Relaxed point defects in AlNbN2 (P63/mmc)

Each is one defect in a periodic cell, named by the atoms that it adds and removes. Nearby atoms may have rearranged, and its site needn't be the most stable one. Unless it was free, the lattice is the bulk crystal's, which may come from another functional.

One interstitial Nb atom (Al24N48Nb25, charge -1), loosely relaxed in r2SCAN:
97
Lattice="8.7579 5.0564 0 0 10.1128 0 0 0 10.246" pbc="T T T"
Al 2.941 5.064 -0.001
Al 5.823 5.075 0.002
Al 4.37 7.564 0.003
Al 5.852 10.13 0.003
Al 8.734 10.116 0.002
Al 7.303 12.617 -0.001
N 8.51 6.881 0.993
N 1.471 9.013 0.959
N 3.15 11.915 0.96
N 1.457 4.225 1.056
N 4.403 4.241 1.079
N 7.286 4.209 1.056
N 2.925 6.709 1.08
N 5.803 6.751 1.085
N 4.387 9.265 1.064
N 7.273 9.294 1.085
N 5.87 11.809 1.08
N 8.746 11.763 1.078
Nb 1.442 0.855 1.449
Nb 2.948 3.359 2.533
Nb 5.859 3.384 2.539
Nb 1.458 5.875 2.539
Nb 4.376 5.903 2.541
Nb 7.299 5.928 2.548
Nb 0.023 8.407 2.533
Nb 2.887 8.415 2.541
Nb 5.823 8.436 2.546
Nb 8.733 8.41 2.548
Nb 4.374 10.99 2.542
Nb 7.293 10.953 2.542
Nb 1.504 10.931 3.635
N 1.458 4.226 4.022
N 4.406 4.245 4
N 7.287 4.208 4.022
N 2.926 6.71 4
N 5.81 6.751 4.004
N 4.388 9.264 4.029
N 7.276 9.289 4.004
N 5.87 11.808 4
N 8.744 11.759 4
N 3.149 1.858 4.099
N 8.558 6.856 4.135
N 1.424 8.987 4.098
Al 4.464 2.582 5.133
Al 2.941 5.06 5.079
Al 5.821 5.075 5.082
Al 1.455 7.484 5.133
Al 4.373 7.562 5.08
Al 7.224 7.627 5.139
Al 5.855 10.128 5.08
Al 8.733 10.118 5.082
Al 7.306 12.62 5.08
Al 1.452 2.715 5.258
Al 8.593 4.97 5.257
Al 3.089 10.015 5.279
N 1.46 0.842 6.232
N 5.843 3.376 6.226
N 1.456 5.893 6.226
N 4.376 5.901 6.22
N 5.834 8.429 6.227
N 7.295 10.956 6.22
N 2.93 3.416 6.254
N 7.251 5.89 6.258
N 2.944 8.391 6.251
N 8.742 8.473 6.258
N 4.423 10.952 6.251
N 8.724 13.452 6.254
Nb 2.918 1.687 7.661
Nb 4.378 4.227 7.664
Nb 7.264 4.195 7.664
Nb 1.458 4.252 7.664
Nb 2.925 6.736 7.662
Nb 5.827 6.738 7.665
Nb 8.756 6.743 7.669
Nb 1.457 9.27 7.661
Nb 4.411 9.251 7.663
Nb 7.295 9.28 7.665
Nb 5.846 11.795 7.663
Nb 8.745 11.792 7.664
N 2.936 3.416 9.073
N 5.842 3.373 9.101
N 1.458 5.894 9.101
N 4.378 5.902 9.108
N 7.254 5.891 9.077
N 2.951 8.393 9.072
N 5.832 8.431 9.105
N 8.742 8.468 9.077
N 4.424 10.944 9.072
N 1.461 10.955 9.101
N 7.295 10.953 9.108
N 8.727 13.446 9.073
Al 1.466 2.718 10.061
Al 3.082 10.019 10.068
Al 8.596 15.069 10.063
Al 1.461 7.49 10.192
Al 7.211 7.634 10.199
Al 4.462 12.687 10.193

One interstitial Nb atom (Al24N48Nb25, charge -3, atomic moments summing to 1.7 μB), loosely relaxed in r2SCAN:
97
Lattice="8.7579 5.0564 0 0 10.1128 0 0 0 10.246" pbc="T T T"
Al 2.94 5.061 0.004
Al 5.824 5.076 0.003
Al 4.368 7.564 0.004
Al 5.852 10.13 0.005
Al 8.732 10.115 0.004
Al 7.306 12.62 0.004
N 3.189 1.851 1.024
N 8.495 6.891 1.016
N 1.449 8.957 1.023
N 1.458 4.241 1.052
N 7.275 4.202 1.053
N 4.407 4.252 1.073
N 2.929 6.702 1.071
N 5.798 6.75 1.071
N 4.403 9.255 1.055
N 7.272 9.297 1.072
N 5.88 11.808 1.072
N 8.74 11.754 1.073
Nb 1.472 10.95 1.401
Nb 2.953 3.365 2.541
Nb 5.856 3.381 2.541
Nb 1.459 5.88 2.541
Nb 4.374 5.905 2.541
Nb 7.294 5.932 2.541
Nb 0.024 8.399 2.541
Nb 2.886 8.408 2.541
Nb 5.828 8.432 2.542
Nb 8.732 8.411 2.54
Nb 7.296 10.95 2.541
Nb 4.382 10.992 2.54
Nb 1.473 10.95 3.691
N 1.458 4.241 4.03
N 7.275 4.201 4.029
N 4.409 4.251 4.011
N 2.93 6.703 4.01
N 5.797 6.751 4.01
N 4.403 9.255 4.029
N 7.27 9.297 4.009
N 5.88 11.806 4.01
N 8.741 11.753 4.011
N 3.193 1.853 4.056
N 8.494 6.891 4.064
N 1.449 8.953 4.058
Al 4.463 2.579 5.127
Al 2.942 5.06 5.079
Al 5.824 5.077 5.079
Al 1.457 7.487 5.128
Al 4.368 7.563 5.077
Al 7.217 7.63 5.129
Al 5.852 10.131 5.076
Al 8.732 10.115 5.079
Al 7.307 12.619 5.078
Al 1.456 2.73 5.248
Al 8.585 4.96 5.245
Al 3.096 10.01 5.251
N 2.932 3.414 6.248
N 5.842 3.374 6.229
N 1.457 5.894 6.229
N 4.376 5.9 6.223
N 7.253 5.89 6.247
N 2.946 8.393 6.249
N 5.834 8.428 6.228
N 8.741 8.471 6.248
N 4.422 10.949 6.248
N 1.462 10.954 6.219
N 7.295 10.955 6.222
N 8.725 13.452 6.248
Nb 0.01 1.677 7.666
Nb 2.904 1.677 7.663
Nb 4.38 4.225 7.665
Nb 7.263 4.196 7.665
Nb 1.458 4.253 7.665
Nb 2.922 6.736 7.664
Nb 5.828 6.736 7.663
Nb 1.454 9.289 7.662
Nb 4.411 9.254 7.664
Nb 7.294 9.278 7.663
Nb 5.847 11.795 7.664
Nb 8.745 11.793 7.665
N 1.456 0.846 9.109
N 2.933 3.414 9.08
N 5.841 3.373 9.1
N 1.456 5.896 9.1
N 4.377 5.901 9.106
N 7.254 5.888 9.08
N 2.946 8.394 9.081
N 5.834 8.428 9.101
N 8.743 8.47 9.079
N 4.422 10.948 9.083
N 7.295 10.954 9.106
N 8.727 13.451 9.082
Al 1.459 2.725 10.083
Al 8.589 4.96 10.086
Al 3.092 10.012 10.078
Al 4.462 2.578 10.2
Al 1.457 7.489 10.199
Al 7.217 7.631 10.201

One interstitial Nb atom (Al24N48Nb25, charge +2, atomic moments summing to 0.9 μB), loosely relaxed in r2SCAN:
97
Lattice="8.7579 5.0564 0 0 10.1128 0 0 0 10.246" pbc="T T T"
Al 1.485 2.565 0.012
Al 4.352 2.559 0.013
Al 2.922 5.043 0.01
Al 4.407 7.615 0.011
Al 7.273 7.619 0.012
Al 5.834 10.1 0.011
N 7.077 4.343 1.018
N 1.688 9.435 1.032
N 8.731 11.556 1.022
N 2.939 1.733 1.107
N 1.468 4.212 1.107
N 4.355 4.235 1.109
N 2.932 6.752 1.085
N 5.826 6.775 1.108
N 8.753 6.773 1.085
N 4.405 9.291 1.106
N 7.283 9.257 1.107
N 5.825 11.813 1.088
Nb 0.016 8.445 1.395
Nb 2.915 3.395 2.555
Nb 5.834 3.424 2.557
Nb 1.452 5.904 2.554
Nb 4.371 5.92 2.556
Nb 7.275 5.903 2.556
Nb 5.831 8.444 2.555
Nb 8.754 8.429 2.554
Nb 2.935 8.462 2.555
Nb 7.325 10.942 2.553
Nb 1.497 10.97 2.554
Nb 4.394 10.983 2.555
Nb 0.026 8.433 3.711
N 2.94 1.732 4.001
N 1.467 4.211 4.003
N 4.357 4.233 4.002
N 2.934 6.751 4.027
N 5.829 6.775 4.001
N 8.756 6.773 4.022
N 4.405 9.291 4.005
N 7.284 9.256 4.001
N 5.827 11.812 4.021
N 7.092 4.345 4.103
N 1.679 9.449 4.076
N 8.722 11.549 4.079
Al 1.484 2.564 5.097
Al 4.352 2.559 5.098
Al 2.922 5.043 5.099
Al 4.409 7.615 5.099
Al 7.274 7.619 5.098
Al 8.755 10.041 5.148
Al 5.835 10.101 5.097
Al 2.997 10.178 5.147
Al 5.768 5.115 5.154
Al 8.754 5.314 5.297
Al 1.672 7.48 5.304
Al 7.088 12.541 5.298
N 0.003 8.443 6.138
N -0.001 3.386 6.236
N 2.918 3.389 6.237
N 4.376 5.919 6.234
N 5.839 8.446 6.238
N 4.38 10.976 6.238
N 1.481 0.904 6.268
N 5.787 3.388 6.271
N 1.48 5.875 6.266
N 7.274 5.961 6.27
N 2.966 8.448 6.266
N 7.27 10.932 6.27
Nb 2.914 1.715 7.678
Nb 1.469 4.228 7.676
Nb 4.368 4.227 7.678
Nb 7.289 4.236 7.676
Nb -0.001 6.75 7.677
Nb 2.96 6.736 7.676
Nb 5.838 6.769 7.678
Nb 8.756 6.805 7.677
Nb 1.467 9.293 7.677
Nb 4.385 9.279 7.676
Nb 7.288 9.284 7.677
Nb 5.798 11.795 7.678
N 1.484 0.904 9.087
N 0 3.385 9.119
N 2.92 3.39 9.118
N 5.79 3.387 9.084
N 1.484 5.874 9.089
N 4.377 5.918 9.12
N 7.274 5.957 9.086
N 2.968 8.444 9.089
N 5.838 8.443 9.118
N 7.271 10.93 9.086
N 4.381 10.974 9.118
N 0.004 8.443 9.217
Al 0 0.26 10.055
Al 1.669 7.48 10.054
Al 7.089 12.537 10.059
Al 5.766 5.115 10.205
Al 8.756 10.042 10.205
Al 2.998 10.177 10.207

One interstitial Nb atom (Al24N48Nb25, charge +4, atomic moments summing to 0.9 μB), loosely relaxed in r2SCAN:
97
Lattice="8.7579 5.0564 0 0 10.1128 0 0 0 10.246" pbc="T T T"
N 3.115 1.833 1.01
N 8.571 6.85 0.984
N 1.429 9.028 1.005
N 1.453 4.22 1.082
N 4.392 4.238 1.106
N 7.291 4.216 1.082
N 2.927 6.73 1.105
N 5.826 6.745 1.103
N 4.379 9.269 1.077
N 7.289 9.279 1.102
N 5.854 11.798 1.105
N 8.743 11.775 1.105
Nb 1.476 10.947 1.349
Nb 2.945 3.379 2.541
Nb 5.848 3.383 2.542
Nb 1.453 5.888 2.541
Nb 4.382 5.905 2.542
Nb 7.29 5.924 2.543
Nb 0.01 8.401 2.541
Nb 2.923 8.411 2.541
Nb 5.838 8.429 2.543
Nb 8.734 8.425 2.542
Nb 7.296 10.948 2.542
Nb 4.395 10.959 2.541
Nb 1.481 10.944 3.73
N 1.455 4.22 4
N 4.393 4.237 3.976
N 7.293 4.215 4
N 2.925 6.729 3.978
N 5.827 6.742 3.98
N 4.38 9.268 4.007
N 7.292 9.279 3.98
N 5.854 11.799 3.978
N 8.745 11.775 3.977
N 3.111 1.839 4.073
N 8.577 6.848 4.102
N 1.424 9.028 4.077
Al 4.453 2.574 5.141
Al 2.943 5.079 5.089
Al 5.806 5.067 5.091
Al 1.457 7.497 5.142
Al 4.384 7.55 5.093
Al 7.23 7.624 5.148
Al 5.87 10.124 5.093
Al 8.731 10.135 5.091
Al 7.289 12.609 5.089
Al 1.454 2.783 5.308
Al 8.535 4.931 5.311
Al 3.139 9.982 5.327
N 1.465 10.951 6.123
N 5.841 3.374 6.218
N 1.458 5.894 6.218
N 4.376 5.898 6.218
N 5.832 8.43 6.218
N 7.296 10.957 6.218
N 2.946 3.417 6.254
N 7.242 5.903 6.258
N 2.937 8.376 6.257
N 8.726 8.473 6.258
N 4.43 10.965 6.255
N 8.73 13.435 6.256
Nb 2.928 1.695 7.665
Nb 4.378 4.227 7.665
Nb 7.255 4.193 7.664
Nb 1.457 4.261 7.663
Nb 2.928 6.732 7.664
Nb 5.824 6.734 7.664
Nb 8.747 6.747 7.662
Nb 4.419 9.246 7.663
Nb 1.455 9.257 7.665
Nb 7.296 9.286 7.663
Nb 5.848 11.793 7.664
Nb 8.746 11.789 7.664
N 2.948 3.416 9.074
N 5.843 3.374 9.111
N 1.459 5.892 9.111
N 4.378 5.899 9.11
N 7.244 5.903 9.069
N 2.94 8.375 9.073
N 5.834 8.429 9.109
N 8.726 8.471 9.068
N 4.432 10.962 9.075
N 7.297 10.955 9.11
N 8.732 13.433 9.073
N 1.465 10.951 9.206
Al 1.456 2.785 10.017
Al 8.534 4.929 10.016
Al 3.14 9.983 10.003
Al 4.454 2.574 10.187
Al 2.944 5.08 10.24
Al 5.807 5.068 10.239
Al 1.457 7.497 10.186
Al 4.385 7.55 10.236
Al 7.229 7.624 10.181
Al 5.87 10.124 10.236
Al 8.731 10.134 10.238
Al 7.289 12.607 10.239

One interstitial Nb atom (Al24N48Nb25, charge -2, atomic moments summing to 0.9 μB), loosely relaxed in r2SCAN:
97
Lattice="8.7579 5.0564 0 0 10.1128 0 0 0 10.246" pbc="T T T"
Al 2.941 5.065 0.002
Al 5.824 5.079 0.002
Al 4.372 7.565 0.005
Al 5.852 10.128 0.005
Al 8.731 10.113 0.003
Al 7.301 12.617 0.002
N 3.164 1.881 1.008
N 8.539 6.863 0.979
N 1.409 8.965 1.007
N 1.454 4.235 1.053
N 7.277 4.207 1.052
N 4.409 4.259 1.075
N 2.927 6.71 1.078
N 5.812 6.752 1.079
N 4.397 9.259 1.066
N 7.277 9.285 1.079
N 8.734 11.749 1.076
N 5.872 11.807 1.077
Nb 1.5 10.934 1.428
Nb 2.949 3.385 2.539
Nb 5.854 3.382 2.541
Nb 1.458 5.881 2.541
Nb 4.381 5.91 2.542
Nb 7.314 5.923 2.541
Nb 0.001 8.395 2.539
Nb 2.874 8.413 2.542
Nb 5.832 8.432 2.543
Nb 8.745 8.398 2.541
Nb 7.29 10.944 2.541
Nb 4.371 11.001 2.541
Nb 1.52 10.925 3.646
N 1.455 4.235 4.029
N 7.277 4.206 4.03
N 4.411 4.26 4.007
N 2.926 6.713 4.005
N 5.815 6.751 4.005
N 4.401 9.256 4.022
N 7.279 9.283 4.005
N 8.734 11.747 4.007
N 5.87 11.805 4.005
N 3.161 1.896 4.069
N 8.557 6.851 4.116
N 1.392 8.962 4.072
Al 4.463 2.586 5.13
Al 2.94 5.063 5.079
Al 5.824 5.078 5.081
Al 1.451 7.485 5.13
Al 4.373 7.563 5.077
Al 7.232 7.622 5.131
Al 5.854 10.127 5.077
Al 8.731 10.113 5.081
Al 7.303 12.618 5.08
Al 8.595 4.963 5.249
Al 1.459 2.717 5.251
Al 3.097 10.01 5.261
N 1.459 0.844 6.229
N 5.84 3.375 6.229
N 1.456 5.896 6.228
N 4.375 5.904 6.223
N 2.941 8.394 6.247
N 5.837 8.428 6.224
N 4.419 10.953 6.247
N 7.292 10.955 6.223
N 2.93 3.418 6.253
N 7.252 5.889 6.253
N 8.743 8.471 6.252
N 8.722 13.451 6.255
Nb 0.001 1.684 7.667
Nb 2.908 1.683 7.663
Nb 4.375 4.227 7.664
Nb 7.261 4.196 7.664
Nb 1.456 4.256 7.664
Nb 2.921 6.739 7.663
Nb 5.828 6.741 7.663
Nb 4.415 9.249 7.663
Nb 1.456 9.282 7.663
Nb 7.293 9.277 7.663
Nb 5.841 11.796 7.663
Nb 8.744 11.792 7.664
N 1.454 0.847 9.108
N 2.933 3.418 9.075
N 5.84 3.374 9.099
N 1.457 5.896 9.101
N 4.377 5.905 9.106
N 7.252 5.887 9.076
N 2.944 8.394 9.081
N 5.835 8.428 9.107
N 8.745 8.472 9.076
N 4.42 10.949 9.081
N 7.292 10.953 9.106
N 8.723 13.448 9.074
Al 1.464 2.722 10.074
Al 3.094 10.012 10.07
Al 8.593 15.069 10.075
Al 4.462 2.584 10.197
Al 1.452 7.486 10.197
Al 7.226 7.626 10.2

One interstitial N atom (Al24N49Nb24, charge +1), loosely relaxed in r2SCAN:
97
Lattice="8.7579 5.0564 0 0 10.1128 0 0 0 10.246" pbc="T T T"
Al 5.844 5.047 0.008
Al 0.01 5.055 0.008
Al 2.939 5.092 0.01
Al 1.479 7.558 0
Al 4.371 7.591 0.001
Al 5.831 10.116 0.001
Al 4.412 12.637 0.001
Al 7.278 12.607 0.01
N 4.372 4.213 1.122
N 1.502 4.308 1.138
N 5.828 6.741 1.12
N 2.928 6.757 1.12
N 1.495 9.227 1.109
N 4.383 9.268 1.115
N 7.295 9.28 1.121
N 2.977 11.788 1.108
N 5.831 11.784 1.121
N 8.756 11.804 1.122
N 7.237 14.245 1.139
N 0.422 2.207 1.161
N 8.514 6.122 1.16
Nb 1.479 10.947 2.549
Nb 2.933 3.38 2.558
Nb 1.466 5.924 2.574
Nb 4.359 5.905 2.572
Nb 7.184 5.861 2.63
Nb 2.921 8.431 2.562
Nb 5.833 8.431 2.565
Nb 8.738 8.543 2.624
Nb 4.379 10.953 2.562
Nb 7.285 10.97 2.572
Nb 5.82 13.466 2.574
Nb 8.756 13.466 2.558
N -0.001 1.686 3.995
N 2.907 1.696 3.998
N 1.472 4.227 4.023
N 4.365 4.213 4.011
N 2.913 6.755 4.016
N 5.804 6.756 4.036
N 1.444 9.276 3.998
N 4.371 9.275 4.009
N 7.27 9.292 4.035
N 5.825 11.797 4.017
N 8.751 11.81 4.012
N 7.293 14.309 4.024
Al 1.454 2.528 5.133
Al 4.371 2.532 5.126
Al 2.913 5.061 5.127
Al 5.819 5.056 5.143
Al 8.755 5.062 5.133
Al 1.452 7.59 5.126
Al 4.368 7.594 5.127
Al 7.288 7.591 5.135
Al 2.913 10.116 5.117
Al 5.826 10.117 5.127
Al 8.749 10.13 5.143
Al 7.291 12.643 5.128
N 1.455 0.845 6.233
N 2.916 3.372 6.234
N 5.831 3.373 6.235
N 1.453 5.904 6.235
N 4.367 5.899 6.237
N 7.295 5.902 6.234
N 2.912 8.433 6.23
N 5.83 8.432 6.24
N 8.754 8.428 6.233
N 4.371 10.958 6.23
N 7.293 10.964 6.237
N 8.755 13.486 6.235
Nb 1.456 4.223 7.672
Nb 4.379 4.217 7.68
Nb 7.288 4.211 7.674
Nb 2.916 6.745 7.68
Nb 5.83 6.74 7.678
Nb 8.754 6.744 7.69
Nb 1.463 9.268 7.671
Nb 4.373 9.272 7.679
Nb 7.295 9.278 7.678
Nb 2.922 11.796 7.671
Nb 5.834 11.798 7.68
Nb 8.754 11.795 7.68
N 2.962 3.398 9.11
N 1.462 5.9 9.128
N 4.381 5.903 9.135
N 7.28 5.903 9.126
N 2.918 8.426 9.125
N 5.825 8.435 9.13
N 8.746 8.44 9.126
N 1.462 10.952 9.138
N 4.379 10.956 9.125
N 7.295 10.951 9.135
N 8.755 13.433 9.111
N 5.839 13.48 9.128
Al 1.613 2.603 10.115
Al 0.014 9.943 10.117
Al 7.233 7.62 10.196
Al 2.924 10.11 10.244

One interstitial N atom (Al24N49Nb24, charge -1), loosely relaxed in r2SCAN:
97
Lattice="8.7579 5.0564 0 0 10.1128 0 0 0 10.246" pbc="T T T"
Al 0.01 5.04 0.023
Al 2.932 5.089 0.016
Al 1.459 7.579 0.01
Al 4.345 7.589 0.007
Al 2.911 10.131 0.023
Al 5.833 10.114 0.011
Al 4.413 12.637 0.016
Al 7.284 12.611 0.008
N 8.22 6.428 0.835
N 4.381 4.216 1.111
N 1.515 4.318 1.137
N 0 6.749 1.114
N 5.738 6.73 1.116
N 2.91 6.767 1.118
N 1.454 9.291 1.112
N 4.385 9.268 1.115
N 7.312 9.255 1.112
N 3.036 11.796 1.137
N 5.854 11.779 1.119
N 7.239 14.247 1.117
N 0.582 2.023 1.266
Nb 0.06 3.44 2.613
Nb 2.95 3.39 2.579
Nb 1.473 5.936 2.578
Nb 4.364 5.906 2.573
Nb 7.239 5.865 2.564
Nb 2.926 8.439 2.571
Nb 5.852 8.414 2.559
Nb 4.412 10.947 2.577
Nb 1.549 10.974 2.613
Nb 7.31 10.953 2.57
Nb 5.837 13.469 2.574
Nb 8.752 13.501 2.559
N 0.008 1.69 4.014
N 1.486 4.243 4.045
N 4.385 4.218 4.03
N -0.001 6.75 4.023
N 2.919 6.757 4.028
N 5.818 6.751 4.029
N 1.466 9.26 4.035
N 4.388 9.266 4.023
N 7.293 9.281 4.034
N 2.956 11.808 4.044
N 5.851 11.79 4.027
N 7.295 14.305 4.029
Al 1.461 2.531 5.135
Al 2.918 5.063 5.13
Al 5.833 5.055 5.116
Al 8.756 5.061 5.109
Al 1.454 7.594 5.126
Al 4.376 7.59 5.12
Al 7.3 7.582 5.109
Al 2.924 10.109 5.133
Al 5.842 10.105 5.125
Al 8.755 10.122 5.134
Al 4.382 12.641 5.13
Al 7.3 12.637 5.12
N 1.454 0.845 6.241
N 2.913 3.371 6.243
N 1.45 5.906 6.243
N 4.359 5.897 6.231
N 7.288 5.896 6.219
N 2.913 8.432 6.244
N 5.832 8.43 6.237
N 8.754 8.426 6.241
N 4.377 10.95 6.242
N 7.296 10.952 6.244
N 5.825 13.471 6.231
N 8.753 13.479 6.238
Nb 1.451 4.219 7.682
Nb 4.367 4.21 7.677
Nb 7.273 4.201 7.654
Nb 2.904 6.743 7.683
Nb 5.812 6.729 7.653
Nb 8.737 6.733 7.69
Nb 1.452 9.275 7.681
Nb 4.37 9.27 7.686
Nb 7.296 9.267 7.682
Nb 2.918 11.793 7.681
Nb 5.831 11.787 7.684
Nb 8.749 11.792 7.687
N 7.195 5.843 9.001
N 1.459 0.844 9.136
N 0 3.37 9.137
N 2.949 3.39 9.121
N 1.455 5.903 9.133
N 4.36 5.898 9.123
N 2.907 8.432 9.136
N 5.81 8.431 9.123
N 7.294 10.944 9.135
N 4.379 10.952 9.135
N 5.828 13.469 9.123
N 8.745 13.458 9.123
Al 1.589 2.603 10.156
Al 5.825 5.05 10.241
Al 7.181 7.612 10.171
Al 8.729 15.051 10.173

One interstitial N atom (Al24N49Nb24, charge -3), loosely relaxed in r2SCAN:
97
Lattice="8.7579 5.0564 0 0 10.1128 0 0 0 10.246" pbc="T T T"
Al 4.4 2.542 0.009
Al 1.456 2.626 0.029
Al 2.931 5.057 0.016
Al 5.833 5.069 0.016
Al 1.457 7.554 0.007
Al 4.374 7.574 0.015
Al 7.276 7.597 0.007
Al 3.005 10.054 0.021
Al 5.843 10.122 0.015
Al 8.743 10.111 0.015
Al 7.301 12.628 0.016
Al 8.676 15.117 0.022
N 1.467 10.953 0.301
N 1.46 4.22 1.117
N 4.405 4.246 1.115
N 7.295 4.211 1.115
N 2.932 6.704 1.115
N 5.799 6.749 1.119
N 4.385 9.266 1.118
N 7.272 9.302 1.118
N 5.875 11.806 1.116
N 8.742 11.758 1.115
N 3.195 1.849 1.283
N 8.484 6.907 1.275
N 1.461 8.945 1.273
Nb 1.462 0.845 2.453
Nb 2.956 3.391 2.596
Nb 5.851 3.379 2.579
Nb 1.462 5.884 2.58
Nb 4.376 5.898 2.581
Nb 7.268 5.92 2.59
Nb 0.004 8.388 2.591
Nb 2.915 8.394 2.59
Nb 5.826 8.439 2.583
Nb 8.723 8.447 2.593
Nb 4.407 10.975 2.593
Nb 7.297 10.953 2.581
N 2.923 1.691 4.006
N 1.459 4.228 4.043
N 4.396 4.225 4.047
N 7.286 4.207 4.041
N 2.92 6.726 4.044
N 8.754 6.745 4.002
N 5.821 6.751 4.044
N 1.457 9.266 4.005
N 4.388 9.264 4.047
N 7.281 9.281 4.046
N 5.854 11.806 4.044
N 8.757 11.779 4.046
Al 0.004 0.004 5.073
Al 1.459 2.522 5.075
Al 4.389 2.535 5.122
Al 2.918 5.057 5.133
Al 5.839 5.058 5.132
Al 1.457 7.573 5.121
Al 4.376 7.586 5.133
Al 7.288 7.59 5.122
Al 2.911 10.118 5.073
Al 5.835 10.114 5.133
Al 8.757 10.112 5.134
Al 7.298 12.641 5.132
N 1.46 10.953 6.114
N 2.93 3.392 6.215
N 4.376 5.901 6.246
N 7.278 5.898 6.21
N 2.926 8.407 6.216
N 5.833 8.429 6.247
N 8.749 8.445 6.211
N 4.4 10.959 6.216
N 7.293 10.955 6.246
N 8.743 13.464 6.215
N 5.84 3.375 6.25
N 1.456 5.896 6.251
Nb 2.916 1.687 7.6
Nb 8.756 6.741 7.602
Nb 1.455 9.27 7.598
Nb 1.461 4.207 7.68
Nb 4.388 4.222 7.692
Nb 7.303 4.216 7.679
Nb 2.915 6.731 7.69
Nb 5.836 6.751 7.688
Nb 4.371 9.274 7.678
Nb 7.288 9.267 7.688
Nb 5.844 11.807 7.692
Nb 8.753 11.784 7.691
N 1.456 0.841 8.609
N 0.005 3.36 9.149
N 2.914 3.36 9.148
N 5.845 3.376 9.137
N 1.457 5.89 9.137
N 4.38 5.902 9.144
N 7.312 5.898 9.149
N 0.005 8.435 9.145
N 2.91 8.434 9.144
N 5.829 8.432 9.143
N 4.364 10.958 9.146
N 7.294 10.952 9.144

Al in place of one Nb atom (Al25N48Nb23, charge +2, atomic moments summing to 1.6 μB), loosely relaxed in r2SCAN:
96
Lattice="8.7579 5.0564 0 0 10.1128 0 0 0 10.246" pbc="T T T"
Al 4.374 2.527 0.002
Al 2.917 5.053 0.001
Al 1.458 7.589 0.002
Al 4.384 7.584 0.003
Al 5.842 10.109 0.003
Al 7.3 12.644 0.001
N -0.001 1.686 1.105
N 2.914 1.681 1.099
N 1.455 4.212 1.098
N 4.378 4.213 1.099
N 7.298 4.219 1.098
N 0.001 6.744 1.1
N 2.92 6.742 1.101
N 5.843 6.74 1.098
N 1.461 9.277 1.099
N 4.38 9.27 1.101
N 7.302 9.267 1.097
N 5.839 11.798 1.102
Nb 1.458 0.843 2.558
Nb 0 3.369 2.554
Nb 2.917 3.368 2.555
Nb 5.839 3.371 2.555
Nb 1.461 5.9 2.555
Nb 4.382 5.896 2.556
Nb 7.301 5.899 2.554
Nb 0.002 8.433 2.555
Nb 2.923 8.427 2.556
Nb 5.844 8.426 2.557
Nb 4.382 10.953 2.556
Nb 7.304 10.953 2.556
N 0.001 1.685 4.004
N 2.914 1.683 4.013
N 1.455 4.212 4.012
N 4.378 4.212 4.01
N 7.297 4.219 4.012
N 0.001 6.744 4.01
N 2.919 6.741 4.01
N 5.844 6.738 4.012
N 1.459 9.276 4.014
N 4.38 9.27 4.011
N 7.305 9.267 4.012
N 5.839 11.799 4.01
Al 0 0.015 5.127
Al 1.447 2.521 5.127
Al 4.375 2.527 5.109
Al 0 5.053 5.114
Al 2.917 5.053 5.109
Al 5.842 5.059 5.114
Al 1.458 7.589 5.109
Al 4.384 7.584 5.11
Al 7.312 7.577 5.129
Al 2.917 10.114 5.114
Al 5.842 10.109 5.109
Al 7.3 12.645 5.11
N 2.906 3.366 6.248
N 5.838 3.373 6.247
N 1.458 5.899 6.247
N 4.378 5.899 6.242
N 2.918 8.431 6.242
N 5.849 8.422 6.247
N 4.376 10.955 6.242
N 7.298 10.956 6.241
N 8.756 13.498 6.248
N 1.424 0.863 6.286
N 7.328 5.917 6.283
N 8.757 8.392 6.283
Nb 1.446 4.24 7.677
Nb 4.369 4.212 7.678
Nb 7.268 4.21 7.678
Nb 2.92 6.744 7.678
Nb 5.817 6.725 7.678
Al 8.753 6.744 7.674
Nb 1.488 9.267 7.679
Nb 4.382 9.268 7.678
Nb 7.302 9.297 7.678
Nb 2.935 11.775 7.679
Nb 5.837 11.795 7.678
Nb 8.754 11.807 7.678
N 1.426 0.862 9.07
N 0 3.336 9.074
N 2.908 3.363 9.109
N 1.46 5.899 9.11
N 4.381 5.898 9.114
N 7.328 5.916 9.074
N 0.001 8.441 9.109
N 2.921 8.429 9.116
N 5.85 8.421 9.11
N 4.379 10.954 9.115
N 7.3 10.955 9.115
N 5.839 13.483 9.11
Al 1.445 2.522 10.229
Al 0 5.053 10.244
Al 5.843 5.059 10.243
Al 8.757 5.072 10.229
Al 7.312 7.577 10.227
Al 2.918 10.114 10.245
